Relaxed surfaces of Ta9Au2 (P4/nmm)

Miller indices refer to the conventional cell with roughly a = 3.3 Å, c = 36.6 Å. A slab's termination, or an adsorbate's site, needn't be the most stable one. Unless it was free, the lattice is the bulk crystal's, which may come from another functional.

A (001) slab (4 Au and 18 Ta atoms), relaxed in r2SCAN:
22
Lattice="3.3375 0 0 0 3.3375 0 0 0 48.5167" pbc="T T F"
Au 0.834 0.834 7.443
Ta 2.503 2.503 9.009
Ta 0.834 0.834 10.555
Ta 2.503 2.503 12.16
Ta 0.834 0.834 13.859
Ta 2.503 2.503 15.455
Ta 0.834 0.834 16.99
Au 2.503 2.503 18.636
Ta 0.834 0.834 20.278
Ta 2.503 2.503 21.815
Ta 0.834 0.834 23.413
Ta 2.503 2.503 25.104
Ta 0.834 0.834 26.702
Ta 2.503 2.503 28.239
Au 0.834 0.834 29.881
Ta 2.503 2.503 31.527
Ta 0.834 0.834 33.062
Ta 2.503 2.503 34.657
Ta 0.834 0.834 36.357
Ta 2.503 2.503 37.962
Ta 0.834 0.834 39.508
Au 2.503 2.503 41.074
